Relaxed structures: amorphous Zr36Hf35La29 oxide

A learned potential made each cell by melting and quenching, and DFT then relaxed it at 0 K.

A cell of the glass, with its volume free (Hf12La10O63Zr12), relaxed in r2SCAN+rVV10:
97
Lattice="11.0789 0 0 0 11.0789 0 0 0 11.0789" pbc="T T T"
Zr 10.434 0.658 0.001
Hf 10.633 6.332 0.03
La 7.373 2.338 0.094
O 2.994 3.346 0.103
La 7.225 6.35 0.24
Zr 2.643 5.4 0.45
O 1.443 7.178 0.386
O 0.692 4.685 0.609
O 0.509 9.936 0.584
O 8.857 10.061 0.904
O 6.125 0.061 1.057
O 3.795 9.419 1.08
O 9.39 1.7 1.347
Hf 1.338 2.933 1.54
O 3.807 6.576 1.653
O 9.868 7.137 1.714
O 6.597 8.19 1.966
Zr 10.394 9.106 2.044
O 2.327 1.36 2.347
O 7.094 5.362 2.3
O 7.104 2.346 2.419
O 2.546 4.347 2.423
Hf 7.268 10.107 2.424
Hf 4.691 8.258 2.561
La 4.583 1.256 2.708
O 10.856 10.907 2.994
O 0.147 2.616 3.138
Hf 9.16 2.06 3.409
O 8.683 8.987 3.423
O 5.432 10.03 3.484
Zr 6.75 3.912 3.62
O 9.17 4.133 3.577
Hf 3.12 5.835 3.602
La 8.624 6.583 3.693
O 8.149 0.26 3.811
O 4.877 3.251 3.902
O 5.026 6.709 3.914
O 3.052 8.234 3.924
O 10.884 8.457 4.02
Zr 1.292 1.026 4.172
O 1.266 6.228 4.158
O 3.328 0.74 4.668
Zr 9.842 10.265 4.76
O 10.188 1.233 5.142
La 0.031 4.34 5.113
O 6.973 5.441 5.11
Zr 1.452 8.143 5.125
O 7.772 2.827 5.161
O 1.035 10.326 5.309
O 1.573 2.65 5.361
O 3.514 5.218 5.471
La 4.541 10.092 5.763
O 9.371 5.853 5.887
Hf 5.256 6.258 5.871
La 3.736 2.818 6.024
O 5.823 8.155 6.357
O 5.37 1.068 6.453
Zr 7.866 4.276 6.629
O 9.872 9.805 6.708
O 0.96 6.949 6.768
O 2.706 8.846 6.823
O 5.798 4.635 7.109
O 9.877 3.426 7.201
La 9.148 1.201 7.591
O 4.271 6.684 7.645
La 9.711 7.311 7.708
La 1.108 10.485 7.752
O 7.333 2.614 8.01
O 1.896 1.494 8.117
Zr 2.383 7.199 8.226
O 7.704 8.615 8.212
Zr 5.802 1.296 8.346
O 8.396 5.305 8.372
O 5.144 10.301 8.429
O 4.251 2.85 8.46
Hf 5.638 8.22 8.457
Zr 4.983 4.831 8.997
Hf 9.817 4.173 9.141
O 0.021 5.712 9.137
O 1.139 8.561 9.128
O 10.053 10.698 9.348
O 7.419 0.368 9.404
O 6.043 6.51 9.404
O 3.073 5.554 9.548
O 3.758 8.382 9.639
Hf 2.868 1.813 9.813
O 9.599 2.23 9.792
Zr 8.291 9.551 9.867
O 2.791 10.849 10.117
O 9.351 7.743 10.202
O 4.867 1.262 10.278
O 6.39 8.936 10.416
O 6.042 4.182 10.566
Hf 4.904 10.312 10.611
Hf 2.152 9.03 10.865
O 1.019 1.731 10.964
O 9.15 4.906 10.953

A cell of the glass, with its volume free (Hf12La10O63Zr12), relaxed in r2SCAN+rVV10:
97
Lattice="11.0065 0 0 0 11.0065 0 0 0 11.0065" pbc="T T T"
O 6.62 10.62 0.046
La 8.561 9.01 0.306
Zr 10.765 1.868 0.405
O 10.984 3.981 0.461
O 9.326 6.721 0.572
O 2.713 9.205 0.62
O 4.463 1.184 0.654
O 10.92 8.963 0.678
Zr 9.045 4.811 0.945
O 5.297 8.109 0.879
O 8.846 2.325 1.028
Zr 4.742 10.179 0.972
La 5.477 3.65 1.335
O 1.608 6.139 1.329
Hf 3.434 7.138 1.287
O 1.843 2.583 1.642
Zr 1.06 10.129 1.811
O 7.443 4.637 2.108
O 10.752 0.781 2.304
O 6.787 1.597 2.335
Hf 1.034 4.441 2.252
O 4.313 5.58 2.274
O 8.473 10.011 2.463
O 2.84 10.975 2.689
Hf 8.609 0.965 2.825
O 10.186 4.966 2.777
O 5.477 10.291 2.778
O 4.364 2.548 3.131
O 3.264 7.859 3.126
Hf 2.581 1.742 3.488
O 0.788 9.2 3.503
O 1.811 5.481 3.849
Hf 5.647 0.994 4
La 10.701 7.264 4.024
O 1.082 3.077 4.1
Zr 3.898 6.18 4.182
O 8.355 6.987 4.196
La 7.023 8.967 4.176
O 9.255 2.339 4.316
La 8.152 4.693 4.369
O 7.611 0.359 4.636
La 3.032 9.439 4.848
O 6.562 2.685 4.96
O 5.793 5.219 4.974
O 1.532 0.567 5.085
O 4.973 7.665 5.092
Hf 10.882 1.639 5.236
O 3.785 1.617 5.273
O 5.294 10.427 5.318
O 1.946 7.42 5.647
Hf 1.447 4.528 5.666
O 3.437 4.869 5.723
O 10.699 5.461 5.783
Zr 4.897 3.345 6.033
O 10.135 8.166 6.346
Hf 7.753 1.683 6.425
Hf 6.025 6.621 6.542
O 9.682 0.787 6.611
O 0.723 2.762 6.638
O 7.129 8.464 6.596
Zr 2.505 1.216 7.098
O 5.861 1.647 7.127
O 8.284 3.437 7.171
Hf 0.719 7.269 7.183
O 3.286 10.272 7.239
O 3.309 3.013 7.431
O 5.536 4.635 7.49
O 7.729 6.051 7.567
La 5.628 10.296 7.635
O 1.446 5.35 7.69
Hf 8.706 7.866 7.824
O 4.774 7.219 7.93
O 0.976 0.07 8.098
La 10.294 4.186 8.203
O 7.923 0.776 8.501
Hf 10.035 0.233 8.608
O 10.239 6.611 8.565
La 3.537 5.077 8.736
O 1.516 8.328 8.699
Zr 7.019 4.393 8.908
O 9.632 9.306 8.937
O 3.207 0.994 9.077
O 7.221 8.251 9.348
Zr 2.437 10.018 9.33
O 10.619 2.125 9.38
O 4.446 9.564 9.668
O 8.733 4.46 9.932
Zr 5.396 7.594 9.869
O 5.93 5.597 10.079
O 6.471 2.851 10.152
O 3.395 6.828 10.299
Zr 7.577 1.235 10.536
La 0.48 7.119 10.554
O 9.44 0.278 10.672
O 3.515 3.794 10.671
Zr 2.933 1.947 10.819
O 1.361 0.461 10.95

A cell of the glass, with its volume free (Hf12La10O63Zr12), relaxed in r2SCAN+rVV10:
97
Lattice="11.1822 0 0 0 11.1822 0 0 0 11.1822" pbc="T T T"
O 8.11 7.808 0.158
O 10.892 2.484 0.277
Hf 10.102 0.591 0.427
O 7.896 4.844 0.459
O 0.968 0.002 0.627
O 5.682 0.11 0.671
Zr 2.888 0.829 0.922
O 8.204 1.436 0.855
O 10.634 5.162 1.008
O 5.178 5.853 0.958
O 2.076 4.621 1.201
Hf 1.099 6.52 1.247
O 11.175 8.243 1.362
O 5.272 8.714 1.386
O 4.132 2.62 1.503
O 2.617 7.786 1.594
Zr 9.213 8.932 1.784
La 6.474 2.767 1.897
Zr 0.462 3.463 1.863
O 9.937 10.778 2.116
Zr 8.868 5.155 2.238
O 1.795 1.978 2.265
Hf 4.401 7.151 2.371
O 3.517 10.759 2.384
Hf 5.689 10.408 2.585
O 7.51 9.512 2.783
O 9.08 6.97 2.865
La 1.389 9.551 3.032
Zr 3.202 3.421 3.213
O 10.024 3.658 3.157
O 6.326 0.985 3.258
O 7.338 4.579 3.346
O 3.615 5.495 3.38
O 0.842 6.672 3.523
O 1.317 4.072 3.705
O 5.814 7.025 3.835
O 5.176 3.388 3.899
O 10.169 8.99 3.938
O 3.264 8.055 4.116
O 5.18 10.072 4.51
Zr 5.796 5.225 4.599
Zr 10.287 7.145 4.626
Zr 2.403 6.405 4.991
O 3.041 2.559 5.064
Hf 11.032 3.815 5.072
La 8.001 9.514 5.143
La 5.158 1.345 5.231
O 1.869 9.958 5.413
O 9.73 5.232 5.496
Zr 3.82 9.284 5.782
O 4.013 5.296 5.865
O 7.082 0.262 6.142
O 10.573 2.317 6.101
O 0.557 7.521 6.056
O 8.802 7.503 6.064
O 1.352 4.799 6.22
O 10.149 10.505 6.249
O 6.696 5.38 6.46
O 3.008 7.581 6.758
Hf 0.46 9.478 6.812
Hf 2.984 3.587 6.852
O 5.562 8.767 6.941
O 4.178 11.047 6.922
O 4.933 2.963 7.187
Zr 8.589 5.784 7.212
La 9.146 1.105 7.331
O 2.229 2.035 7.776
La 4.962 6.6 7.777
O 8.153 9.74 7.776
Hf 6.245 10.495 7.798
O 8.207 3.729 8.064
La 1.042 6.286 8.221
O 1.538 10.329 8.313
O 6.934 1.297 8.413
Hf 6.349 3.266 8.518
O 3.016 4.882 8.541
O 10.208 5.315 8.483
O 10.669 8.48 8.564
Zr 3.047 0.491 8.677
O 7.829 6.893 8.849
O 4.987 11.118 9.284
O 5.808 5.037 9.449
Hf 8.726 8.713 9.384
O 9.182 1.19 9.738
O 5.244 7.752 9.922
O 7.006 9.968 9.908
La 9.515 3.839 10.145
O 3.096 1.812 10.304
Hf 7.103 0.836 10.44
O 6.139 2.647 10.466
O 1.343 6.834 10.474
La 0.967 9.213 10.45
O 3.124 10.232 10.644
La 3.755 4.08 10.72
Hf 5.031 9.594 10.739
Zr 6.642 6.45 10.812
O 9.719 9.862 10.841
